Relaxed structures from a DFT study of Zn(C2H5)(hfac) adsorbed on Rh(111)

They can include metastable forms and reference structures, such as a clean host or a free molecule. Learned potentials proposed many of the starting structures, and made any amorphous part.

A slab (C7F6H6O2Rh100Zn), relaxed in rev-vdW-DF2 with the first 50 atoms held:
122
Lattice="13.4753 0 0 -6.7377 11.67 0 0 0 25" pbc="T T F"
Rh 0 1.556 6
Rh 2.695 1.556 6
Rh 5.39 1.556 6
Rh 8.085 1.556 6
Rh 10.78 1.556 6
Rh -1.347 3.89 6
Rh 1.348 3.89 6
Rh 4.043 3.89 6
Rh 6.738 3.89 6
Rh 9.433 3.89 6
Rh -2.695 6.224 6
Rh 0 6.224 6
Rh 2.695 6.224 6
Rh 5.39 6.224 6
Rh 8.085 6.224 6
Rh -4.043 8.558 6
Rh -1.347 8.558 6
Rh 1.348 8.558 6
Rh 4.043 8.558 6
Rh 6.738 8.558 6
Rh -5.39 10.892 6
Rh -2.695 10.892 6
Rh 0 10.892 6
Rh 2.695 10.892 6
Rh 5.39 10.892 6
Rh 1.348 0.778 8.2
Rh 4.043 0.778 8.2
Rh 6.738 0.778 8.2
Rh 9.433 0.778 8.2
Rh 12.128 0.778 8.2
Rh 0 3.112 8.2
Rh 2.695 3.112 8.2
Rh 5.39 3.112 8.2
Rh 8.085 3.112 8.2
Rh 10.78 3.112 8.2
Rh -1.347 5.446 8.2
Rh 1.348 5.446 8.2
Rh 4.043 5.446 8.2
Rh 6.738 5.446 8.2
Rh 9.433 5.446 8.2
Rh -2.695 7.78 8.2
Rh 0 7.78 8.2
Rh 2.695 7.78 8.2
Rh 5.39 7.78 8.2
Rh 8.085 7.78 8.2
Rh -4.043 10.114 8.2
Rh -1.347 10.114 8.2
Rh 1.348 10.114 8.2
Rh 4.043 10.114 8.2
Rh 6.738 10.114 8.2
Rh 2.688 0.002 10.354
Rh 5.386 0 10.353
Rh -1.344 2.341 10.361
Rh 1.345 2.345 10.361
Rh 4.039 2.338 10.355
Rh 6.737 2.334 10.354
Rh 9.435 2.334 10.357
Rh -2.688 4.672 10.36
Rh 0.006 4.68 10.366
Rh 2.693 4.679 10.376
Rh 5.388 4.67 10.354
Rh 8.088 4.669 10.356
Rh -4.036 7.004 10.358
Rh -1.331 6.996 10.374
Rh 1.356 6.991 10.368
Rh 4.03 6.994 10.379
Rh 6.733 7.002 10.355
Rh -2.691 9.332 10.363
Rh 0.001 9.333 10.351
Rh 2.683 9.319 10.405
Rh 5.354 9.319 10.4
Rh 8.075 9.335 10.355
Rh 1.347 11.666 10.358
Rh 4.039 11.665 10.358
Rh 6.727 11.665 10.359
Rh 2.693 1.548 12.527
Rh -0.003 1.553 12.53
Rh 5.387 1.56 12.525
Rh 8.089 1.568 12.522
Rh 10.789 1.566 12.53
Rh -1.344 3.9 12.534
Rh 1.343 3.86 12.521
Rh 4.056 3.859 12.519
Rh 6.753 3.881 12.519
Rh 9.439 3.893 12.526
Rh -2.696 6.22 12.527
Rh 5.44 6.208 12.508
Rh 8.102 6.224 12.523
Rh -4.054 8.562 12.524
Rh -1.383 8.587 12.522
Rh 1.283 8.603 12.524
Rh 6.748 8.564 12.525
Rh -5.392 10.895 12.526
Rh -2.712 10.904 12.524
Rh -0.023 10.931 12.521
Rh 5.395 10.903 12.535
Rh 4.049 8.546 12.621
Rh 2.703 10.938 12.552
Rh 2.74 6.166 12.706
Rh 0.004 6.252 12.663
O 0.694 8.312 14.516
C 0.599 6.943 14.599
C 1.868 6.197 14.685
C 3.206 6.745 14.722
O 3.573 8.054 14.705
Zn 2.357 9.634 14.872
H -0.045 11.546 15.014
H 1.774 5.19 15.102
F 5.495 6.205 15.241
F 4.02 4.607 15.504
F -1.619 7.144 15.501
H 9.135 0.418 15.593
C 4.202 5.949 15.574
C -0.415 6.56 15.685
F -0.604 5.22 15.762
C 1.888 11.196 15.984
C 0.374 11.366 16.026
H -0.138 10.482 16.433
H 6.825 0.569 16.638
F 4.058 6.304 16.874
F 0.039 6.968 16.905
H 2.312 10.968 16.975

A slab (C7F6H6O2Rh100Zn), relaxed in rev-vdW-DF2 with the first 50 atoms held:
122
Lattice="13.4753 0 0 -6.7377 11.67 0 0 0 25" pbc="T T F"
Rh 0 1.556 6
Rh 2.695 1.556 6
Rh 5.39 1.556 6
Rh 8.085 1.556 6
Rh 10.78 1.556 6
Rh -1.347 3.89 6
Rh 1.348 3.89 6
Rh 4.043 3.89 6
Rh 6.738 3.89 6
Rh 9.433 3.89 6
Rh -2.695 6.224 6
Rh 0 6.224 6
Rh 2.695 6.224 6
Rh 5.39 6.224 6
Rh 8.085 6.224 6
Rh -4.043 8.558 6
Rh -1.347 8.558 6
Rh 1.348 8.558 6
Rh 4.043 8.558 6
Rh 6.738 8.558 6
Rh -5.39 10.892 6
Rh -2.695 10.892 6
Rh 0 10.892 6
Rh 2.695 10.892 6
Rh 5.39 10.892 6
Rh 1.348 0.778 8.2
Rh 4.043 0.778 8.2
Rh 6.738 0.778 8.2
Rh 9.433 0.778 8.2
Rh 12.128 0.778 8.2
Rh 0 3.112 8.2
Rh 2.695 3.112 8.2
Rh 5.39 3.112 8.2
Rh 8.085 3.112 8.2
Rh 10.78 3.112 8.2
Rh -1.347 5.446 8.2
Rh 1.348 5.446 8.2
Rh 4.043 5.446 8.2
Rh 6.738 5.446 8.2
Rh 9.433 5.446 8.2
Rh -2.695 7.78 8.2
Rh 0 7.78 8.2
Rh 2.695 7.78 8.2
Rh 5.39 7.78 8.2
Rh 8.085 7.78 8.2
Rh -4.043 10.114 8.2
Rh -1.347 10.114 8.2
Rh 1.348 10.114 8.2
Rh 4.043 10.114 8.2
Rh 6.738 10.114 8.2
Rh 6.734 7.007 10.338
Rh 0 0.003 10.363
Rh 2.692 0.012 10.36
Rh 5.388 0.005 10.357
Rh -1.342 2.336 10.357
Rh 1.351 2.347 10.366
Rh 4.039 2.345 10.372
Rh 6.734 2.338 10.356
Rh 9.435 2.334 10.358
Rh -2.69 4.67 10.361
Rh 0.014 4.664 10.37
Rh 2.702 4.662 10.368
Rh 5.369 4.665 10.386
Rh 8.079 4.668 10.358
Rh -1.343 6.998 10.36
Rh 1.352 7.001 10.351
Rh 4.028 6.998 10.409
Rh 9.43 7.003 10.354
Rh -2.699 9.338 10.355
Rh 0.006 9.335 10.357
Rh 2.712 9.322 10.382
Rh 5.373 9.325 10.386
Rh 8.075 9.337 10.361
Rh 1.35 11.667 10.36
Rh 4.042 11.665 10.36
Rh 2.69 1.53 12.516
Rh 5.404 1.538 12.523
Rh 0.003 1.568 12.533
Rh 8.094 1.556 12.523
Rh 10.785 1.564 12.527
Rh -1.35 3.884 12.526
Rh 6.763 3.887 12.526
Rh 9.44 3.89 12.528
Rh -2.705 6.227 12.524
Rh -0.037 6.243 12.519
Rh 2.626 6.23 12.53
Rh 5.447 6.215 12.498
Rh 8.094 6.226 12.524
Rh -4.043 8.56 12.528
Rh -1.361 8.567 12.527
Rh 1.323 8.576 12.515
Rh 6.751 8.556 12.528
Rh -5.387 10.892 12.53
Rh -2.696 10.885 12.527
Rh -0.008 10.894 12.522
Rh 2.693 10.905 12.527
Rh 5.405 10.911 12.529
Rh 4.08 3.845 12.694
Rh 1.356 3.918 12.665
Rh 4.054 8.603 12.792
C 1.998 4.522 14.611
O 2.178 5.89 14.581
Zn 4.098 6.795 14.579
C 3.237 3.692 14.721
H 3.034 2.63 14.909
C 4.079 9.051 14.949
H 4.905 9.783 14.914
H 2.514 10.572 14.887
C 4.451 4.143 15.331
H 1.927 8.972 15.394
F 5.146 1.82 15.502
F -0.208 4.85 15.516
C 2.783 9.663 15.462
O 4.81 5.33 15.644
F 0.672 2.854 15.721
F 6.692 3.361 15.662
C 0.953 4.18 15.684
H 4.47 8.359 15.749
C 5.4 3.082 15.932
H 2.885 9.976 16.517
F 1.43 4.516 16.916
F 5.25 3.083 17.277

A slab (C7F6H6O2Rh100Zn), relaxed in rev-vdW-DF2 with the first 50 atoms held:
122
Lattice="13.4753 0 0 -6.7377 11.67 0 0 0 25" pbc="T T F"
Rh 0 1.556 6
Rh 2.695 1.556 6
Rh 5.39 1.556 6
Rh 8.085 1.556 6
Rh 10.78 1.556 6
Rh -1.347 3.89 6
Rh 1.348 3.89 6
Rh 4.043 3.89 6
Rh 6.738 3.89 6
Rh 9.433 3.89 6
Rh -2.695 6.224 6
Rh 0 6.224 6
Rh 2.695 6.224 6
Rh 5.39 6.224 6
Rh 8.085 6.224 6
Rh -4.043 8.558 6
Rh -1.347 8.558 6
Rh 1.348 8.558 6
Rh 4.043 8.558 6
Rh 6.738 8.558 6
Rh -5.39 10.892 6
Rh -2.695 10.892 6
Rh 0 10.892 6
Rh 2.695 10.892 6
Rh 5.39 10.892 6
Rh 1.348 0.778 8.2
Rh 4.043 0.778 8.2
Rh 6.738 0.778 8.2
Rh 9.433 0.778 8.2
Rh 12.128 0.778 8.2
Rh 0 3.112 8.2
Rh 2.695 3.112 8.2
Rh 5.39 3.112 8.2
Rh 8.085 3.112 8.2
Rh 10.78 3.112 8.2
Rh -1.347 5.446 8.2
Rh 1.348 5.446 8.2
Rh 4.043 5.446 8.2
Rh 6.738 5.446 8.2
Rh 9.433 5.446 8.2
Rh -2.695 7.78 8.2
Rh 0 7.78 8.2
Rh 2.695 7.78 8.2
Rh 5.39 7.78 8.2
Rh 8.085 7.78 8.2
Rh -4.043 10.114 8.2
Rh -1.347 10.114 8.2
Rh 1.348 10.114 8.2
Rh 4.043 10.114 8.2
Rh 6.738 10.114 8.2
Rh 10.778 4.669 10.346
Rh 1.347 2.335 10.358
Rh 4.045 2.335 10.356
Rh 6.743 2.339 10.357
Rh 9.431 2.339 10.36
Rh 12.127 2.33 10.351
Rh -0.002 4.67 10.356
Rh 2.695 4.669 10.362
Rh 5.397 4.672 10.36
Rh 8.088 4.686 10.375
Rh -4.048 7.014 10.37
Rh -1.371 7 10.403
Rh 1.343 7.001 10.355
Rh 4.05 7.001 10.362
Rh 6.75 7.001 10.366
Rh -5.379 9.328 10.375
Rh -2.709 9.331 10.379
Rh -0.033 9.313 10.401
Rh 2.687 9.329 10.359
Rh 5.398 9.328 10.363
Rh -4.043 11.667 10.355
Rh -1.35 11.665 10.355
Rh 1.342 11.66 10.355
Rh 4.04 11.662 10.353
Rh 6.739 11.664 10.357
Rh -0.001 1.55 12.526
Rh 8.083 1.539 12.525
Rh 10.784 1.532 12.524
Rh 2.697 1.57 12.521
Rh 5.402 1.569 12.523
Rh -1.332 3.848 12.511
Rh 9.437 3.837 12.521
Rh 1.353 3.888 12.54
Rh 4.049 3.891 12.526
Rh 6.735 3.887 12.529
Rh -2.691 6.136 12.522
Rh 0.04 6.212 12.535
Rh 2.709 6.225 12.529
Rh 5.404 6.217 12.532
Rh 1.36 8.555 12.532
Rh 4.042 8.556 12.53
Rh 6.717 8.564 12.52
Rh -5.405 10.918 12.523
Rh -2.683 10.945 12.513
Rh 0.01 10.896 12.528
Rh 2.698 10.885 12.527
Rh 5.385 10.89 12.527
Rh -1.353 8.563 12.624
Rh 8.115 6.214 12.668
Rh -4.062 8.624 12.708
O -3.237 5.759 14.521
C 9.009 6.378 14.603
C -4.464 7.85 14.689
O -2.005 8.364 14.691
C -3.312 8.722 14.724
H 1.069 4.199 14.892
Zn -1.268 6.452 14.855
H 8.097 8.278 15.111
F -2.612 10.969 15.242
F 8.053 4.367 15.505
F -4.735 10.506 15.526
C -3.485 9.983 15.581
C 8.161 5.701 15.687
F 6.911 6.22 15.759
H -0.293 3.582 15.853
C 0.541 4.299 15.868
C 0.083 5.728 16.109
H 0.924 6.436 16.099
H 1.259 3.968 16.639
F 8.738 5.886 16.909
F -3.238 9.674 16.878
H -0.432 5.825 17.08

A slab (C7F6H6O2Rh100Zn), relaxed in rev-vdW-DF2 with the first 50 atoms held:
122
Lattice="13.4753 0 0 -6.7377 11.67 0 0 0 25" pbc="T T F"
Rh 0 1.556 6
Rh 2.695 1.556 6
Rh 5.39 1.556 6
Rh 8.085 1.556 6
Rh 10.78 1.556 6
Rh -1.347 3.89 6
Rh 1.348 3.89 6
Rh 4.043 3.89 6
Rh 6.738 3.89 6
Rh 9.433 3.89 6
Rh -2.695 6.224 6
Rh 0 6.224 6
Rh 2.695 6.224 6
Rh 5.39 6.224 6
Rh 8.085 6.224 6
Rh -4.043 8.558 6
Rh -1.347 8.558 6
Rh 1.348 8.558 6
Rh 4.043 8.558 6
Rh 6.738 8.558 6
Rh -5.39 10.892 6
Rh -2.695 10.892 6
Rh 0 10.892 6
Rh 2.695 10.892 6
Rh 5.39 10.892 6
Rh 1.348 0.778 8.2
Rh 4.043 0.778 8.2
Rh 6.738 0.778 8.2
Rh 9.433 0.778 8.2
Rh 12.128 0.778 8.2
Rh 0 3.112 8.2
Rh 2.695 3.112 8.2
Rh 5.39 3.112 8.2
Rh 8.085 3.112 8.2
Rh 10.78 3.112 8.2
Rh -1.347 5.446 8.2
Rh 1.348 5.446 8.2
Rh 4.043 5.446 8.2
Rh 6.738 5.446 8.2
Rh 9.433 5.446 8.2
Rh -2.695 7.78 8.2
Rh 0 7.78 8.2
Rh 2.695 7.78 8.2
Rh 5.39 7.78 8.2
Rh 8.085 7.78 8.2
Rh -4.043 10.114 8.2
Rh -1.347 10.114 8.2
Rh 1.348 10.114 8.2
Rh 4.043 10.114 8.2
Rh 6.738 10.114 8.2
Rh 9.433 2.33 10.348
Rh 2.691 0 10.355
Rh 5.397 0.002 10.358
Rh 1.312 2.317 10.402
Rh 4.032 2.333 10.355
Rh 6.74 2.331 10.361
Rh 12.117 2.316 10.404
Rh -0.005 4.662 10.359
Rh 2.684 4.663 10.36
Rh 5.382 4.67 10.354
Rh 8.082 4.668 10.354
Rh 10.779 4.665 10.356
Rh -4.043 7.002 10.354
Rh -1.344 7.002 10.358
Rh 1.351 7.009 10.361
Rh 4.04 7.013 10.36
Rh 6.734 7.005 10.355
Rh -2.692 9.337 10.356
Rh 0.007 9.34 10.361
Rh 2.701 9.349 10.368
Rh 5.388 9.347 10.376
Rh 8.083 9.337 10.354
Rh 1.364 11.664 10.375
Rh 4.052 11.659 10.368
Rh 6.725 11.661 10.379
Rh 2.705 1.561 12.526
Rh 5.379 1.561 12.524
Rh 8.047 1.584 12.519
Rh 10.714 1.602 12.522
Rh -1.343 3.938 12.546
Rh 1.351 3.902 12.541
Rh 4.041 3.893 12.527
Rh 6.722 3.902 12.524
Rh 9.413 3.926 12.517
Rh -2.693 6.233 12.524
Rh 0.009 6.238 12.529
Rh 2.692 6.221 12.53
Rh 5.388 6.216 12.527
Rh 8.084 6.225 12.527
Rh -4.027 8.548 12.519
Rh 4.037 8.528 12.521
Rh 6.752 8.525 12.52
Rh -1.342 8.561 12.527
Rh 1.352 8.57 12.535
Rh -5.34 10.875 12.507
Rh -2.677 10.892 12.522
Rh 0 10.888 12.527
Rh 0.006 1.539 12.623
Rh 5.435 10.829 12.701
Rh 2.703 10.929 12.674
O 10.147 1.328 14.538
C 3.311 11.622 14.608
O -0.462 1.043 14.686
C 4.575 10.868 14.686
C 5.916 11.41 14.719
Zn 11.705 2.647 14.844
H 4.475 9.862 15.104
H 0.823 4.374 15.154
F -5.271 10.864 15.236
F 7.834 0.159 15.515
F 6.726 9.269 15.507
H -1.591 5.106 15.561
C 6.911 10.611 15.572
C 2.298 11.238 15.694
F 2.104 9.898 15.762
C -1.195 4.169 15.973
C 0.32 4.193 16.124
H 0.719 3.25 16.525
H 0.636 5.007 16.8
H -1.708 3.976 16.931
F 6.77 10.972 16.871
F 2.756 11.635 16.915
